Relaxed structures from a DFT study of the Frank partial of vacancy type in ZnSe (F-43m)

They can include metastable forms and reference structures, such as a clean host or a free molecule. Learned potentials proposed many of the starting structures, and made any amorphous part.

A clean dipole's atoms and cell (154 Se and 154 Zn atoms), relaxed in r2SCAN:
308
Lattice="20.4188 -21.5204 -2.0395 20.5742 21.5204 2.0609 0 0 8.0139" pbc="T T T"
Se 12.111 -8.074 -0.062
Zn 12.404 -0.899 -0.062
Se 18.419 -18.429 -0.033
Zn 20.827 -17.739 -0.031
Se 21.007 -15.282 -0.023
Se 14.088 -14.723 -0.033
Zn 23.398 -14.584 -0.014
Zn 16.485 -14.114 -0.029
Se 23.548 -12.103 -0.008
Se 16.602 -11.688 -0.027
Zn 25.932 -11.406 0.004
Zn 18.972 -11.015 -0.019
Zn 11.994 -10.481 -0.04
Se 26.017 -8.859 0.007
Se 19.069 -8.568 -0.015
Zn 21.413 -7.867 -0.003
Zn 28.25 -7.815 0.013
Zn 14.489 -7.478 -0.028
Zn 7.534 -6.771 -0.016
Se 32.283 -6.423 0.011
Zn 34.663 -5.758 0.011
Se 21.487 -5.397 0.005
Se 28.415 -5.321 0.015
Se 14.607 -5.073 -0.014
Zn 23.803 -4.682 0.012
Zn 30.737 -4.573 0.012
Se 7.666 -4.355 0.002
Zn 16.92 -4.343 -0.007
Zn 10.063 -3.705 -0.044
Se 34.8 -3.249 0.013
Zn 3.192 -3.081 -0.012
Zn 37.229 -2.597 0.013
Se 23.842 -2.2 0.02
Se 17.019 -1.905 0
Zn 26.085 -1.359 0.022
Zn 19.303 -1.151 0.015
Se 3.396 -0.627 -0.027
Se 37.456 -0.126 0.015
Zn 8.229 -0.268 0.068
Se 12.613 1.353 0.652
Zn 11.009 -7.142 1.934
Se 11.115 -4.751 1.935
Se 21.893 -18.655 1.971
Zn 17.375 -17.495 1.971
Se 24.478 -15.484 1.989
Se 17.541 -15.056 1.975
Zn 19.93 -14.374 1.98
Se 27.054 -12.247 2.009
Se 20.068 -11.92 1.985
Se 13.108 -11.39 1.965
Zn 22.439 -11.227 1.995
Zn 29.254 -11.006 2.017
Zn 15.496 -10.788 1.976
Se 22.528 -8.75 2.001
Se 29.388 -8.485 2.02
Se 15.607 -8.368 1.977
Zn 24.871 -8.045 2.01
Zn 31.719 -7.793 1.993
Se 8.613 -7.723 1.984
Zn 17.953 -7.674 1.988
Se 24.937 -5.54 2.015
Se 18.049 -5.233 1.996
Zn 27.194 -4.684 2.017
Zn 20.363 -4.507 2.009
Zn 13.482 -4.187 1.991
Se 4.247 -4.018 1.991
Zn 6.661 -3.347 2.005
Se 31.285 -3.144 2.018
Zn 33.692 -2.376 2.016
Se 27.23 -2.217 2.025
Se 20.429 -2.042 2.019
Se 13.593 -1.801 1.966
Zn 29.505 -1.604 2.027
Zn 22.72 -1.302 2.024
Zn 15.862 -1.042 2.002
Se 6.85 -0.907 2.015
Zn 4.661 0.115 1.971
Se 33.964 0.136 2.02
Zn 38.724 0.645 2.019
Se 29.746 0.775 2.037
Se 22.812 1.16 2.039
Se 15.977 1.411 2.038
Zn 32.03 1.489 2.029
Zn 25.089 1.941 2.036
Se 4.929 2.581 2.008
Zn 7.365 3.156 2.029
Se 32.135 3.847 2.033
Se 11.202 4.171 2.032
Se 25.175 4.366 2.037
Zn 34.553 4.388 2.027
Zn 13.495 4.678 2.015
Se 18.278 4.662 2.038
Zn 27.51 5.024 2.036
Zn 20.596 5.408 2.039
Se 7.412 5.659 2.043
Se 27.663 7.435 2.037
Se 20.7 7.87 2.042
Zn 30.035 8.058 2.035
Se 13.695 8.48 2.045
Zn 23.048 8.583 2.04
Zn 16.121 9.009 2.047
Se 30.172 10.467 2.036
Zn 12.22 10.559 2.049
Se 23.203 11.022 2.042
Se 16.313 11.49 2.048
Zn 25.575 11.684 2.04
Zn 18.675 12.162 2.045
Se 25.719 14.114 2.042
Se 18.82 14.632 2.048
Zn 21.199 15.313 2.046
Zn 18.244 2.17 2.065
Zn 9.826 6.14 2.076
Se 9.956 9.987 2.057
Se 21.362 17.769 2.05
Se 10.154 -1.439 3.308
Se 12.111 -8.073 3.945
Zn 12.395 -0.902 3.938
Se 18.42 -18.429 3.973
Zn 20.829 -17.739 3.976
Se 21.007 -15.282 3.984
Se 14.088 -14.723 3.974
Zn 23.398 -14.585 3.993
Zn 16.485 -14.114 3.978
Se 23.548 -12.103 3.999
Se 16.602 -11.688 3.98
Zn 25.931 -11.405 4.011
Zn 18.973 -11.015 3.989
Zn 11.994 -10.48 3.967
Se 26.018 -8.857 4.013
Se 19.069 -8.568 3.993
Zn 21.413 -7.867 4.004
Zn 28.246 -7.802 4.019
Zn 14.489 -7.478 3.979
Zn 7.533 -6.773 3.991
Se 32.28 -6.448 4.018
Zn 34.648 -5.753 4.018
Se 21.487 -5.397 4.012
Se 28.414 -5.314 4.022
Se 14.607 -5.072 3.993
Zn 23.804 -4.682 4.019
Zn 30.744 -4.59 4.019
Se 7.664 -4.357 4.009
Zn 16.92 -4.344 3.998
Zn 10.061 -3.711 3.963
Se 34.797 -3.246 4.02
Zn 3.189 -3.085 3.994
Zn 37.227 -2.595 4.02
Se 23.842 -2.2 4.027
Se 17.02 -1.906 4.002
Zn 26.086 -1.36 4.029
Zn 19.304 -1.152 4.025
Se 3.395 -0.629 3.979
Se 37.455 -0.125 4.023
Zn 1.201 0.408 3.997
Zn 35.281 0.937 4.024
Se 26.234 1.058 4.038
Zn 28.539 1.719 4.04
Zn 14.728 2.12 4.028
Zn 21.684 2.058 4.044
Se 8.453 2.234 4.045
Zn 10.882 2.813 4.019
Se 35.533 3.371 4.031
Zn 3.894 3.554 4.011
Se 28.656 4.116 4.039
Se 21.724 4.519 4.046
Se 14.813 4.671 4.022
Zn 30.995 4.762 4.037
Zn 24.039 5.255 4.042
Zn 17.113 5.535 4.014
Zn 6.481 6.717 4.047
Se 31.166 7.154 4.038
Se 24.171 7.686 4.044
Zn 33.568 7.718 4.031
Zn 12.51 7.784 4.036
Se 17.212 8.035 4.027
Zn 26.532 8.34 4.042
Zn 19.57 8.764 4.041
Se 26.678 10.762 4.042
Se 19.747 11.23 4.048
Zn 29.059 11.385 4.04
Se 12.898 11.857 4.025
Zn 22.11 11.936 4.048
Se 22.269 14.386 4.049
Zn 24.655 15.062 4.046
Zn 8.228 -0.27 4.08
Se 19.393 1.316 4.063
Se 10.265 7.331 4.074
Zn 15.271 12.433 4.069
Se 15.371 14.91 4.059
Zn 17.752 15.556 4.055
Se 17.894 18.024 4.056
Zn 20.304 18.699 4.055
Se 20.517 21.159 4.055
Se 12.603 1.337 4.67
Zn 11.009 -7.142 5.942
Se 11.115 -4.752 5.943
Se 21.892 -18.656 5.98
Zn 17.376 -17.495 5.977
Se 24.478 -15.484 5.996
Se 17.541 -15.055 5.981
Zn 19.93 -14.374 5.987
Se 27.054 -12.247 6.015
Se 20.068 -11.92 5.992
Se 13.108 -11.39 5.972
Zn 22.44 -11.227 6.002
Zn 29.254 -11.005 6.033
Zn 15.496 -10.788 5.983
Se 22.528 -8.749 6.008
Se 29.388 -8.485 6.02
Se 15.607 -8.368 5.983
Zn 24.871 -8.045 6.016
Zn 31.719 -7.792 6.043
Se 8.613 -7.723 5.991
Zn 17.953 -7.673 5.996
Se 24.937 -5.54 6.022
Se 18.047 -5.232 6.003
Zn 27.195 -4.684 6.027
Zn 20.363 -4.509 6.016
Zn 13.482 -4.186 6
Se 4.246 -4.019 5.998
Zn 6.659 -3.35 6.012
Se 31.285 -3.143 6.02
Zn 33.692 -2.376 6.025
Se 27.23 -2.217 6.033
Se 20.43 -2.045 6.026
Se 13.592 -1.802 5.972
Zn 29.504 -1.604 6.03
Zn 22.721 -1.303 6.031
Zn 15.865 -1.059 6.008
Se 6.848 -0.911 6.024
Zn 4.66 0.113 5.977
Se 33.964 0.136 6.028
Zn 38.725 0.645 6.026
Se 29.746 0.775 6.043
Se 22.811 1.159 6.047
Se 15.998 1.395 6.039
Zn 32.03 1.489 6.036
Zn 25.089 1.94 6.043
Se 4.917 2.581 6.016
Zn 7.345 3.161 6.04
Se 32.135 3.847 6.04
Se 11.326 4.241 6.036
Se 25.179 4.365 6.044
Zn 34.552 4.388 6.034
Se 18.244 4.686 6.044
Zn 27.513 5.024 6.043
Zn 13.527 5.235 6.033
Zn 20.573 5.41 6.045
Se 27.664 7.435 6.044
Se 20.689 7.873 6.049
Zn 30.036 8.058 6.042
Zn 23.04 8.581 6.047
Se 30.172 10.467 6.043
Se 23.204 11.02 6.049
Zn 25.575 11.682 6.047
Se 25.718 14.112 6.048
Zn 18.253 2.193 6.07
Se 7.417 5.66 6.051
Zn 9.838 6.109 6.081
Se 13.817 7.915 6.05
Zn 16.114 8.884 6.052
Se 9.953 9.945 6.065
Zn 11.988 10.991 6.057
Se 16.285 11.401 6.054
Zn 18.646 12.127 6.052
Se 18.808 14.606 6.055
Zn 21.188 15.301 6.053
Se 21.357 17.76 6.057
Se 10.162 -1.432 7.318
Zn 1.2 0.408 8.004
Zn 35.282 0.937 8.031
Se 26.234 1.059 8.046
Zn 28.539 1.719 8.047
Zn 14.733 2.118 7.988
Se 8.461 2.236 8.032
Zn 10.894 2.817 7.958
Se 35.534 3.371 8.037
Zn 3.892 3.554 8.022
Se 28.657 4.116 8.047
Se 21.723 4.519 8.044
Se 14.822 4.667 8.03
Zn 30.995 4.762 8.044
Zn 24.038 5.254 8.045
Se 31.166 7.154 8.045
Se 24.17 7.686 8.049
Zn 33.568 7.718 8.038
Zn 26.532 8.34 8.048
Se 26.678 10.762 8.05
Zn 29.058 11.385 8.048
Zn 15.272 12.433 8.041
Se 19.391 1.316 8.066
Zn 21.682 2.058 8.052
Zn 17.117 5.538 8.072
Zn 6.481 6.717 8.053
Se 10.266 7.329 8.082
Zn 12.511 7.782 8.064
Se 17.212 8.036 8.077
Zn 19.57 8.764 8.058
Se 19.747 11.23 8.056
Se 12.898 11.858 8.088
Zn 22.11 11.936 8.052
Se 22.269 14.386 8.056
Se 15.371 14.91 8.055
Zn 24.655 15.062 8.052
Zn 17.753 15.556 8.056
Se 17.894 18.024 8.061
Zn 20.305 18.7 8.06
Se 20.518 21.16 8.061
